Relaxed structures: P63/mcm Ta5N6(0001) on Fm-3m Cu(111)

3 cells of Ta5N6(0001) on 13 of Cu(111), with [01-10] along [3-41]; the film is strained by +1.5% and +1.5% in the plane and −1.1% along its normal. The learned potential PET-MAD placed the film on the substrate, for up to three pairs of terminations. DFT then relaxed up to 6 Å on each side of the interface, with the rest of the substrate held and the rest of the film rigid, and the same atoms of each slab alone.

The interface (78 Cu, 54 N and 45 Ta atoms), relaxed in r2SCAN+rVV10:
177
Lattice="-2.5239 8.7432 0 -6.3098 -6.5574 0 0 0 40.32" pbc="T T F"
Cu -6.309 -3.648 6.54
Cu -3.785 -3.648 6.54
Cu -7.571 -1.462 6.54
Cu -5.047 -1.462 6.54
Cu -2.523 -1.462 6.54
Cu -6.309 0.724 6.54
Cu -3.785 0.724 6.54
Cu -1.261 0.724 6.54
Cu -7.571 2.909 6.54
Cu -5.047 2.909 6.54
Cu -2.523 2.909 6.54
Cu -3.785 5.095 6.54
Cu -2.523 7.281 6.54
Cu -6.31 -5.106 8.568
Cu -5.048 -2.92 8.568
Cu -6.31 -0.734 8.568
Cu -3.786 -0.734 8.568
Cu -1.262 -0.734 8.568
Cu -7.572 1.452 8.568
Cu -5.048 1.452 8.568
Cu -2.524 1.452 8.568
Cu -6.31 3.638 8.568
Cu -3.786 3.638 8.568
Cu -1.262 3.638 8.568
Cu -5.048 5.823 8.568
Cu -2.524 5.823 8.568
Cu -5.043 -4.369 10.6
Cu -6.305 -2.184 10.6
Cu -3.781 -2.184 10.6
Cu -7.567 0.002 10.6
Cu -5.043 0.002 10.6
Cu -2.519 0.002 10.6
Cu -8.829 2.188 10.6
Cu -6.305 2.188 10.6
Cu -3.781 2.188 10.6
Cu -1.257 2.188 10.6
Cu -5.043 4.374 10.6
Cu -2.519 4.374 10.6
Cu -3.781 6.559 10.6
Cu -7.577 -1.433 12.649
Cu -3.794 0.75 12.642
Cu -7.568 2.937 12.641
Cu -3.788 5.113 12.646
Cu -6.319 -3.627 12.654
Cu -3.791 -3.623 12.655
Cu -5.047 -1.442 12.653
Cu -2.521 -1.43 12.664
Cu -6.314 0.746 12.657
Cu -1.262 0.738 12.666
Cu -5.05 2.933 12.659
Cu -2.526 2.933 12.655
Cu -2.536 7.306 12.664
Cu -6.298 -5.077 14.695
Cu -5.082 -2.882 14.697
Cu -6.308 -0.7 14.692
Cu -3.803 -0.657 14.692
Cu -7.597 1.512 14.671
Cu -5.063 1.5 14.708
Cu -2.544 1.485 14.678
Cu -6.323 3.69 14.71
Cu -3.801 3.682 14.71
Cu -1.278 3.707 14.686
Cu -5.049 5.871 14.67
Cu -2.567 5.859 14.703
Cu -1.278 -0.686 14.774
Cu -3.782 -2.098 16.631
Cu -7.592 0.041 16.635
Cu -1.22 2.228 16.629
Cu -6.295 2.239 16.75
Cu -6.271 -6.508 16.85
Cu -5.02 -4.295 16.815
Cu -6.304 -2.132 16.825
Cu -5.069 0.064 16.811
Cu -2.523 0.077 16.85
Cu -3.768 2.241 16.759
Cu -5.043 4.433 16.759
Cu -2.506 4.401 16.811
Cu -3.794 6.597 16.852
Ta -3.33 -2.839 19.006
Ta -7.114 0.813 19.006
Ta -2.074 2.271 19.005
N -6.787 -3.807 20.041
N -4.549 -1.695 20.039
N -7.494 -0.813 20.04
N -2.452 0.64 20.027
N -5.517 1.29 20.039
N -8.336 1.956 20.028
N -3.289 3.416 20.037
N -6.239 4.279 20.036
N -4.255 6.391 20.031
Ta -5.077 -3.362 21.319
Ta -2.917 -1.061 21.312
Ta -5.786 -0.439 21.317
Ta -0.741 1.019 21.312
Ta -3.815 1.738 21.316
Ta -6.704 2.584 21.314
Ta -1.656 4.041 21.317
Ta -4.524 4.661 21.314
Ta -2.552 6.839 21.314
N -8.377 2 22.65
N -6.72 -3.783 22.654
N -4.589 -1.643 22.653
N -7.506 -0.877 22.659
N -2.458 0.579 22.655
N -5.456 1.318 22.654
N -3.329 3.458 22.653
N -6.244 4.222 22.659
N -4.195 6.418 22.651
Ta -3.329 -2.826 23.782
Ta -7.115 0.817 23.782
Ta -2.068 2.273 23.781
Ta -6.264 -2.106 23.889
Ta -1.215 -0.648 23.886
Ta -5.002 2.994 23.888
N -4.994 -3.273 25.108
N -2.87 -1.164 25.106
N -5.893 -0.413 25.105
N -0.845 1.044 25.105
N -3.732 1.827 25.108
N -6.656 2.479 25.106
N -1.608 3.936 25.106
N -4.631 4.687 25.105
N -2.47 6.927 25.108
Ta -6.648 -3.835 26.434
Ta -4.578 -1.563 26.436
Ta -7.58 -0.907 26.436
Ta -2.532 0.55 26.436
Ta -5.386 1.265 26.434
Ta -8.364 2.08 26.436
Ta -3.316 3.537 26.436
Ta -6.317 4.193 26.436
Ta -4.125 6.365 26.434
N -4.992 -3.268 27.763
N -2.87 -1.165 27.763
N -5.892 -0.416 27.766
N -0.844 1.041 27.766
N -3.73 1.832 27.763
N -6.656 2.478 27.763
N -1.608 3.935 27.763
N -4.63 4.684 27.766
N -2.468 6.932 27.763
Ta -3.32 -2.833 29.015
Ta -6.269 -2.108 29.045
Ta -1.221 -0.651 29.045
Ta -7.106 0.81 29.015
Ta -2.058 2.267 29.015
Ta -5.007 2.992 29.045
N -6.727 -3.802 30.271
N -4.567 -1.656 30.27
N -7.505 -0.857 30.271
N -2.457 0.6 30.271
N -5.465 1.298 30.271
N -8.353 1.987 30.27
N -3.305 3.444 30.27
N -6.243 4.243 30.271
N -4.203 6.398 30.271
Ta -5.07 -3.354 31.58
Ta -2.9 -1.059 31.579
Ta -5.783 -0.443 31.58
Ta -0.735 1.014 31.58
Ta -3.808 1.746 31.58
Ta -6.686 2.584 31.579
Ta -1.638 4.041 31.579
Ta -4.521 4.657 31.58
Ta -2.546 6.846 31.58
N -6.75 -3.809 32.916
N -4.545 -1.668 32.918
N -7.501 -0.833 32.911
N -2.453 0.624 32.911
N -5.488 1.291 32.916
N -8.331 1.975 32.918
N -3.284 3.432 32.918
N -6.239 4.267 32.911
N -4.226 6.391 32.916
Ta -3.321 -2.835 33.798
Ta -7.107 0.808 33.798
Ta -2.059 2.265 33.798

The strained slab of P63/mcm Ta5N6(0001) alone (54 N and 45 Ta atoms), relaxed in r2SCAN+rVV10:
99
Lattice="-2.5239 8.7432 0 -6.3098 -6.5574 0 0 0 28" pbc="T T F"
Ta -3.332 -2.839 6.657
Ta -7.118 0.804 6.657
Ta -2.07 2.261 6.657
N -6.751 -3.808 7.548
N -4.572 -1.672 7.546
N -7.508 -0.854 7.547
N -2.461 0.604 7.547
N -5.489 1.292 7.548
N -8.358 1.971 7.546
N -3.31 3.428 7.546
N -6.246 4.247 7.547
N -4.227 6.392 7.548
Ta -5.086 -3.367 8.872
Ta -2.919 -1.057 8.868
Ta -5.787 -0.448 8.871
Ta -0.739 1.009 8.871
Ta -3.825 1.733 8.872
Ta -6.705 2.586 8.868
Ta -1.657 4.043 8.868
Ta -4.525 4.653 8.871
Ta -2.562 6.834 8.872
N -6.74 -3.783 10.192
N -4.58 -1.66 10.189
N -7.501 -0.86 10.197
N -2.453 0.597 10.198
N -5.478 1.317 10.192
N -8.366 1.983 10.189
N -3.318 3.44 10.189
N -6.239 4.24 10.198
N -4.216 6.417 10.192
Ta -3.33 -2.819 11.39
Ta -7.116 0.824 11.39
Ta -2.068 2.281 11.39
Ta -6.264 -2.103 11.452
Ta -1.216 -0.646 11.452
Ta -5.002 2.998 11.452
N -4.999 -3.273 12.673
N -2.875 -1.163 12.67
N -5.898 -0.413 12.67
N -0.85 1.044 12.67
N -3.737 1.827 12.673
N -6.661 2.48 12.67
N -1.613 3.937 12.67
N -4.636 4.687 12.67
N -2.475 6.928 12.673
Ta -6.654 -3.835 13.998
Ta -4.583 -1.563 14
Ta -7.585 -0.906 14
Ta -2.537 0.551 14
Ta -5.392 1.266 13.998
Ta -8.369 2.08 14
Ta -3.321 3.537 14
Ta -6.323 4.194 14
Ta -4.13 6.366 13.998
N -4.997 -3.268 15.328
N -2.875 -1.164 15.327
N -5.897 -0.416 15.33
N -0.849 1.041 15.33
N -3.735 1.832 15.328
N -6.661 2.479 15.327
N -1.613 3.936 15.327
N -4.635 4.684 15.33
N -2.473 6.932 15.328
Ta -3.325 -2.833 16.579
Ta -6.274 -2.108 16.609
Ta -1.226 -0.651 16.609
Ta -7.111 0.81 16.579
Ta -2.063 2.268 16.579
Ta -5.012 2.992 16.609
N -6.732 -3.802 17.835
N -4.572 -1.655 17.834
N -7.51 -0.857 17.835
N -2.462 0.601 17.835
N -5.47 1.298 17.835
N -8.358 1.988 17.834
N -3.311 3.445 17.834
N -6.248 4.244 17.835
N -4.208 6.399 17.835
Ta -5.075 -3.354 19.144
Ta -2.905 -1.059 19.143
Ta -5.788 -0.443 19.144
Ta -0.74 1.014 19.144
Ta -3.813 1.747 19.144
Ta -6.691 2.584 19.143
Ta -1.643 4.042 19.143
Ta -4.526 4.657 19.144
Ta -2.551 6.847 19.144
N -6.755 -3.809 20.481
N -4.551 -1.668 20.482
N -7.506 -0.832 20.475
N -2.458 0.625 20.475
N -5.493 1.292 20.481
N -8.336 1.975 20.482
N -3.289 3.432 20.482
N -6.244 4.268 20.475
N -4.231 6.392 20.481
Ta -3.326 -2.834 21.362
Ta -7.112 0.809 21.362
Ta -2.064 2.266 21.362
